Relaxed structures: Pmc21 InGaN2(010) [wurtzite (10-10)] on Fm-3m CaO(100)

3 cells of InGaN2(010) on 5 of CaO(100), with [100] along [011]; the film is strained by +3.6% and +1.4% in the plane and −1.7% along its normal. The learned potential PET-MAD placed the film on the substrate, for up to three pairs of terminations. DFT then relaxed up to 6 Å on each side of the interface, with the rest of the substrate held and the rest of the film rigid, and the same atoms of each slab alone.

The interface (40 Ca, 24 Ga, 24 In, 48 N and 40 O atoms), relaxed in r2SCAN+rVV10:
176
Lattice="3.3892 0 0 0 16.9459 0 0 0 53.76" pbc="T T F"
Ca 1.695 1.692 6.887
O 3.389 3.386 6.918
Ca 1.695 5.081 6.887
O 3.389 6.775 6.918
Ca 1.695 8.47 6.887
O 3.389 10.165 6.918
Ca 1.695 11.859 6.887
O 3.389 13.554 6.918
Ca 1.695 15.248 6.887
O 3.389 16.943 6.918
Ca 0.001 -0.001 9.253
O 1.694 1.694 9.263
Ca 0.001 3.388 9.253
O 1.694 5.084 9.263
Ca 0.001 6.777 9.253
O 1.694 8.473 9.263
Ca 0.001 10.166 9.253
O 1.694 11.862 9.263
Ca 0.001 13.556 9.253
O 1.694 15.251 9.263
O 0 0 11.645
Ca 1.695 1.695 11.645
O 0 3.389 11.645
Ca 1.695 5.084 11.645
O 0 6.778 11.645
Ca 1.695 8.473 11.645
O 0 10.168 11.645
Ca 1.695 11.862 11.645
O 0 13.557 11.645
Ca 1.695 15.251 11.645
Ca 0 0 14.041
O 1.695 1.695 14.041
Ca 0 3.389 14.041
O 1.695 5.084 14.041
Ca 0 6.778 14.041
O 1.695 8.473 14.041
Ca 0 10.168 14.041
O 1.695 11.862 14.041
Ca 0 13.557 14.041
O 1.695 15.251 14.041
O 0 0 16.438
Ca 1.695 1.695 16.438
O 0 3.389 16.438
Ca 1.695 5.084 16.438
O 0 6.778 16.438
Ca 1.695 8.473 16.438
O 0 10.168 16.438
Ca 1.695 11.862 16.438
O 0 13.557 16.438
Ca 1.695 15.251 16.438
Ca 0 0 18.834
O 1.695 1.695 18.834
Ca 0 3.389 18.834
O 1.695 5.084 18.834
Ca 0 6.778 18.834
O 1.695 8.473 18.834
Ca 0 10.168 18.834
O 1.695 11.862 18.834
Ca 0 13.557 18.834
O 1.695 15.251 18.834
Ca 1.694 8.488 21.128
Ca 1.694 15.194 21.149
O 0 0.018 21.178
O 0 10.232 21.168
Ca 1.695 11.867 21.218
O 0 13.505 21.213
Ca 1.695 1.673 21.331
O 0 6.741 21.25
Ca 1.695 5.119 21.38
O 0.001 3.399 21.51
O 1.694 8.647 23.256
O 1.694 15.181 23.343
Ca 0 10.146 23.545
Ca 3.388 16.695 23.491
O 1.694 1.296 23.733
Ca 0 7.113 23.709
Ca 0 13.616 23.731
O 1.694 11.773 23.794
Ca 0.004 3.413 23.991
O 1.695 5.323 23.994
Ga 1.694 0.967 25.718
Ga 1.694 11.875 25.786
N 1.695 2.839 25.884
Ga 1.695 5.977 25.918
N 1.695 7.868 25.873
N 1.694 13.765 25.86
N 0 0.052 26.376
N 0 11.057 26.461
N 0 5.481 26.727
In 0 8.819 26.704
In 0 14.719 26.71
In 0 3.385 27.017
In 0 11.797 28.619
In 0 0.47 28.666
In 0 6.223 28.774
N 0 8.398 28.845
N 0 14.022 28.785
N 0 2.635 28.967
Ga 1.694 3.312 29.732
N 1.695 5.296 29.748
Ga 1.694 8.995 29.676
N 1.695 10.989 29.703
Ga 1.694 14.58 29.658
N 1.694 16.586 29.703
N 1.694 2.47 31.437
N 1.694 8.118 31.437
N 1.694 13.767 31.437
Ga 1.695 0.482 31.52
Ga 1.695 6.13 31.52
Ga 1.695 11.779 31.52
N 0 5.532 32.396
N 0 11.181 32.396
N 0 16.829 32.396
In 3.388 3.318 32.464
In 3.388 8.966 32.464
In 3.388 14.615 32.464
In 0 0.493 34.477
N 3.388 2.708 34.544
In 0 6.142 34.477
N 3.388 8.356 34.544
In 0 11.791 34.477
N 3.388 14.005 34.544
Ga 1.693 3.305 35.42
Ga 1.693 8.954 35.42
Ga 1.693 14.602 35.42
N 1.695 5.293 35.503
N 1.695 10.942 35.503
N 1.695 16.59 35.503
N 1.694 2.47 37.189
N 1.694 8.118 37.189
N 1.694 13.767 37.189
Ga 1.695 0.482 37.271
Ga 1.695 6.13 37.271
Ga 1.695 11.779 37.271
N 0 5.532 38.148
N 0 11.181 38.148
N 0 16.829 38.148
In 3.388 3.318 38.215
In 3.388 8.966 38.215
In 3.388 14.615 38.215
In 0 0.493 40.229
In 0 6.142 40.229
In 0 11.791 40.229
N 3.388 2.708 40.296
N 3.388 8.356 40.296
N 3.388 14.005 40.296
Ga 1.693 3.305 41.172
Ga 1.693 8.954 41.172
Ga 1.693 14.602 41.172
N 1.695 5.293 41.255
N 1.695 10.942 41.255
N 1.695 16.59 41.255
N 1.694 2.463 42.947
N 1.694 8.111 42.947
N 1.694 13.76 42.947
Ga 1.695 0.467 43.035
Ga 1.695 6.116 43.035
Ga 1.695 11.764 43.035
In 3.388 3.341 43.917
N 0 5.535 43.894
In 3.388 8.989 43.917
N 0 11.184 43.894
In 3.388 14.638 43.917
N 0 16.832 43.894
In 0.003 0.444 46.053
N 0 2.632 46.075
In 0.003 6.093 46.053
N 0 8.28 46.075
In 0.003 11.742 46.053
N 0 13.929 46.075
Ga 1.694 3.445 46.591
Ga 1.694 9.094 46.591
Ga 1.694 14.742 46.591
N 1.697 5.229 46.881
N 1.697 10.878 46.881
N 1.697 16.526 46.881

The strained slab of Pmc21 InGaN2(010) [wurtzite (10-10)] alone (24 Ga, 24 In and 48 N atoms), relaxed in r2SCAN+rVV10:
96
Lattice="3.3892 0 0 0 16.9459 0 0 0 34.56" pbc="T T F"
N 1.694 2.417 6.736
N 1.694 8.066 6.736
N 1.694 13.715 6.736
Ga 1.693 0.637 7.045
Ga 1.693 6.286 7.045
Ga 1.693 11.934 7.045
In 3.388 3.283 7.569
N 3.388 5.464 7.56
In 3.388 8.931 7.569
N 3.388 11.113 7.56
In 3.388 14.58 7.569
N 3.388 16.761 7.56
In 3.387 0.513 9.71
N 3.387 2.704 9.734
In 3.387 6.162 9.71
N 3.387 8.352 9.734
In 3.387 11.811 9.71
N 3.387 14.001 9.734
Ga 1.693 3.288 10.588
Ga 1.693 8.936 10.588
Ga 1.693 14.585 10.588
N 1.693 5.285 10.681
N 1.693 10.934 10.681
N 1.693 16.582 10.681
N 1.692 2.466 12.371
N 1.692 8.115 12.371
N 1.692 13.764 12.371
Ga 1.693 0.478 12.453
Ga 1.693 6.127 12.453
Ga 1.693 11.776 12.453
N 3.388 5.529 13.33
N 3.388 11.177 13.33
N 3.388 16.826 13.33
In 3.387 3.315 13.398
In 3.387 8.963 13.398
In 3.387 14.612 13.398
In 3.388 0.49 15.411
In 3.388 6.139 15.411
In 3.388 11.787 15.411
N 3.386 2.704 15.479
N 3.386 8.353 15.479
N 3.386 14.002 15.479
Ga 1.691 3.302 16.354
N 1.694 5.29 16.437
Ga 1.691 8.95 16.354
N 1.694 10.939 16.437
Ga 1.691 14.599 16.354
N 1.694 16.587 16.437
N 1.692 2.466 18.123
N 1.692 8.115 18.123
N 1.692 13.764 18.123
Ga 1.693 0.478 18.205
Ga 1.693 6.127 18.205
Ga 1.693 11.776 18.205
In 3.387 3.315 19.149
N 3.388 5.529 19.082
In 3.387 8.963 19.149
N 3.388 11.177 19.082
In 3.387 14.612 19.149
N 3.388 16.826 19.082
In 3.388 0.49 21.163
N 3.386 2.704 21.23
In 3.388 6.139 21.163
N 3.386 8.353 21.23
In 3.388 11.787 21.163
N 3.386 14.002 21.23
Ga 1.691 3.302 22.106
Ga 1.691 8.95 22.106
Ga 1.691 14.599 22.106
N 1.694 5.29 22.189
N 1.694 10.939 22.189
N 1.694 16.587 22.189
N 1.692 2.459 23.881
N 1.692 8.108 23.881
N 1.692 13.757 23.881
Ga 1.693 0.464 23.969
Ga 1.693 6.112 23.969
Ga 1.693 11.761 23.969
N 3.388 5.532 24.828
N 3.388 11.181 24.828
N 3.388 16.829 24.828
In 3.386 3.337 24.851
In 3.386 8.986 24.851
In 3.386 14.634 24.851
In 0.001 0.441 26.987
N 3.387 2.629 27.009
In 0.001 6.09 26.987
N 3.387 8.277 27.009
In 0.001 11.738 26.987
N 3.387 13.926 27.009
Ga 1.692 3.442 27.525
Ga 1.692 9.09 27.525
Ga 1.692 14.739 27.525
N 1.695 5.226 27.815
N 1.695 10.875 27.815
N 1.695 16.523 27.815

The interface (40 Ca, 24 Ga, 24 In, 48 N and 40 O atoms), relaxed in r2SCAN+rVV10:
176
Lattice="3.3892 0 0 0 16.9459 0 0 0 53.76" pbc="T T F"
Ca 1.695 1.692 6.9
O 3.389 3.386 6.931
Ca 1.695 5.081 6.9
O 3.389 6.775 6.931
Ca 1.695 8.47 6.9
O 3.389 10.165 6.931
Ca 1.695 11.859 6.9
O 3.389 13.554 6.931
Ca 1.695 15.248 6.9
O 3.389 16.943 6.931
Ca 0.001 -0.001 9.266
O 1.694 1.694 9.276
Ca 0.001 3.388 9.266
O 1.694 5.084 9.276
Ca 0.001 6.777 9.266
O 1.694 8.473 9.276
Ca 0.001 10.166 9.266
O 1.694 11.862 9.276
Ca 0.001 13.556 9.266
O 1.694 15.251 9.276
O 0 0 11.658
Ca 1.695 1.695 11.658
O 0 3.389 11.658
Ca 1.695 5.084 11.658
O 0 6.778 11.658
Ca 1.695 8.473 11.658
O 0 10.168 11.658
Ca 1.695 11.862 11.658
O 0 13.557 11.658
Ca 1.695 15.251 11.658
Ca 0 0 14.055
O 1.695 1.695 14.055
Ca 0 3.389 14.055
O 1.695 5.084 14.055
Ca 0 6.778 14.055
O 1.695 8.473 14.055
Ca 0 10.168 14.055
O 1.695 11.862 14.055
Ca 0 13.557 14.055
O 1.695 15.251 14.055
O 0 0 16.451
Ca 1.695 1.695 16.451
O 0 3.389 16.451
Ca 1.695 5.084 16.451
O 0 6.778 16.451
Ca 1.695 8.473 16.451
O 0 10.168 16.451
Ca 1.695 11.862 16.451
O 0 13.557 16.451
Ca 1.695 15.251 16.451
Ca 0 0 18.848
O 1.695 1.695 18.848
Ca 0 3.389 18.848
O 1.695 5.084 18.848
Ca 0 6.778 18.848
O 1.695 8.473 18.848
Ca 0 10.168 18.848
O 1.695 11.862 18.848
Ca 0 13.557 18.848
O 1.695 15.251 18.848
Ca 1.696 15.288 21.131
O 0.001 0.05 21.22
Ca 1.695 5.022 21.167
O 0.001 6.81 21.189
O 0.001 13.51 21.235
Ca 1.695 1.703 21.282
O 0 3.351 21.257
Ca 1.695 8.478 21.307
Ca 1.696 11.863 21.344
O 0.001 10.172 21.466
O 1.694 15.321 23.28
O 1.694 5.085 23.373
Ca 0.002 6.61 23.452
Ca 0.002 13.792 23.556
Ca 0.001 16.851 23.631
O 1.698 1.598 23.835
Ca 3.387 3.518 23.82
O 1.696 8.198 23.757
O 1.7 12.073 23.924
Ca 0.003 10.146 24.033
N 1.723 3.817 26.026
In 1.712 7.636 26.02
In 1.714 1.684 26.059
N 1.721 9.753 26.119
In 1.715 12.844 26.078
N 1.725 14.989 26.121
Ga 0.028 4.465 26.837
N 0.02 6.542 26.824
N 0.021 0.705 26.934
Ga 0.029 15.601 26.894
Ga 0.025 10.177 27.061
N 0.021 12.108 27.094
N 0.026 3.63 28.646
Ga 0.024 1.63 28.724
Ga 0.023 7.265 28.731
N 0.025 9.24 28.755
Ga 0.024 12.976 28.834
N 0.027 14.925 28.756
N 1.719 1.048 29.61
N 1.718 6.649 29.591
In 1.72 4.431 29.68
In 1.72 10.117 29.731
N 1.719 12.311 29.657
In 1.721 15.785 29.707
In 1.72 1.635 31.713
In 1.72 7.284 31.713
In 1.72 12.933 31.713
N 1.718 3.849 31.78
N 1.718 9.498 31.78
N 1.718 15.147 31.78
N 0.025 0.786 32.739
Ga 0.024 4.447 32.656
N 0.025 6.435 32.739
Ga 0.024 10.095 32.656
N 0.025 12.084 32.739
Ga 0.024 15.744 32.656
N 0.024 3.611 34.424
N 0.024 9.26 34.424
N 0.024 14.909 34.424
Ga 0.025 1.624 34.507
Ga 0.025 7.272 34.507
Ga 0.025 12.921 34.507
N 1.72 1.025 35.384
N 1.72 6.674 35.384
N 1.72 12.322 35.384
In 1.719 4.46 35.451
In 1.719 10.108 35.451
In 1.719 15.757 35.451
In 1.72 1.635 37.465
N 1.718 3.849 37.532
In 1.72 7.284 37.465
N 1.718 9.498 37.532
In 1.72 12.933 37.465
N 1.718 15.147 37.532
Ga 0.024 4.447 38.408
Ga 0.024 10.095 38.408
Ga 0.024 15.744 38.408
N 0.025 0.786 38.491
N 0.025 6.435 38.491
N 0.025 12.084 38.491
N 0.024 3.611 40.176
N 0.024 9.26 40.176
N 0.024 14.909 40.176
Ga 0.025 1.624 40.259
Ga 0.025 7.272 40.259
Ga 0.025 12.921 40.259
N 1.72 1.025 41.136
N 1.72 6.674 41.136
N 1.72 12.322 41.136
In 1.719 4.46 41.203
In 1.719 10.108 41.203
In 1.719 15.757 41.203
In 1.723 1.616 43.228
In 1.723 7.265 43.228
In 1.723 12.913 43.228
N 1.721 3.834 43.281
N 1.721 9.482 43.281
N 1.721 15.131 43.281
Ga 0.026 4.464 44.089
Ga 0.026 10.113 44.089
Ga 0.026 15.762 44.089
N 0.028 0.785 44.243
N 0.028 6.434 44.243
N 0.028 12.082 44.243
N 0.027 3.624 45.924
N 0.027 9.273 45.924
N 0.027 14.921 45.924
Ga 0.029 1.635 46.099
Ga 0.029 7.283 46.099
Ga 0.029 12.932 46.099
In 1.721 4.675 46.652
In 1.721 10.324 46.652
In 1.721 15.972 46.652
N 1.723 1.068 46.869
N 1.723 6.716 46.869
N 1.723 12.365 46.869

The strained slab of Pmc21 InGaN2(010) [wurtzite (10-10)] alone (24 Ga, 24 In and 48 N atoms), relaxed in r2SCAN+rVV10:
96
Lattice="3.3892 0 0 0 16.9459 0 0 0 34.56" pbc="T T F"
N 1.72 3.888 6.885
N 1.72 9.536 6.885
N 1.72 15.185 6.885
In 1.72 1.836 7.06
In 1.72 7.484 7.061
In 1.72 13.133 7.061
Ga 0.025 4.456 7.638
Ga 0.025 10.104 7.638
Ga 0.025 15.753 7.638
N 0.025 0.798 7.809
N 0.025 6.447 7.809
N 0.025 12.096 7.809
N 0.025 3.613 9.501
N 0.025 9.262 9.501
N 0.025 14.91 9.501
Ga 0.025 1.643 9.635
Ga 0.025 7.292 9.635
Ga 0.025 12.94 9.635
N 1.72 1.009 10.456
In 1.72 4.442 10.505
N 1.72 6.658 10.456
In 1.72 10.091 10.505
N 1.72 12.306 10.456
In 1.72 15.74 10.505
In 1.719 1.636 12.535
In 1.719 7.285 12.535
In 1.719 12.934 12.535
N 1.717 3.85 12.602
N 1.717 9.499 12.602
N 1.717 15.148 12.602
Ga 0.022 4.448 13.478
Ga 0.022 10.096 13.478
Ga 0.022 15.745 13.478
N 0.024 0.787 13.561
N 0.024 6.436 13.561
N 0.024 12.085 13.561
N 0.023 3.612 15.246
N 0.023 9.261 15.246
N 0.023 14.91 15.246
Ga 0.024 1.625 15.329
Ga 0.024 7.273 15.329
Ga 0.024 12.922 15.329
N 1.718 1.026 16.206
N 1.718 6.675 16.206
N 1.718 12.323 16.206
In 1.717 4.461 16.273
In 1.717 10.109 16.273
In 1.717 15.758 16.273
In 1.719 1.636 18.287
In 1.719 7.285 18.287
In 1.719 12.934 18.287
N 1.717 3.85 18.354
N 1.717 9.499 18.354
N 1.717 15.148 18.354
Ga 0.022 4.448 19.23
Ga 0.022 10.096 19.23
Ga 0.022 15.745 19.23
N 0.024 0.787 19.313
N 0.024 6.436 19.313
N 0.024 12.085 19.313
N 0.023 3.612 20.998
N 0.023 9.261 20.998
N 0.023 14.91 20.998
Ga 0.024 1.625 21.081
Ga 0.024 7.273 21.081
Ga 0.024 12.922 21.081
N 1.718 1.026 21.957
In 1.717 4.461 22.025
N 1.718 6.675 21.957
In 1.717 10.109 22.025
N 1.718 12.323 21.957
In 1.717 15.758 22.025
In 1.722 1.617 24.05
N 1.72 3.835 24.103
In 1.722 7.266 24.05
N 1.72 9.483 24.103
In 1.722 12.914 24.05
N 1.72 15.132 24.103
Ga 0.025 4.465 24.911
Ga 0.025 10.114 24.911
Ga 0.025 15.763 24.911
N 0.027 0.786 25.065
N 0.027 6.434 25.065
N 0.027 12.083 25.065
N 0.026 3.625 26.746
N 0.026 9.274 26.746
N 0.026 14.922 26.746
Ga 0.028 1.635 26.921
Ga 0.028 7.284 26.921
Ga 0.028 12.933 26.921
In 1.72 4.676 27.474
In 1.72 10.325 27.474
In 1.72 15.973 27.474
N 1.722 1.069 27.691
N 1.722 6.718 27.691
N 1.722 12.366 27.691
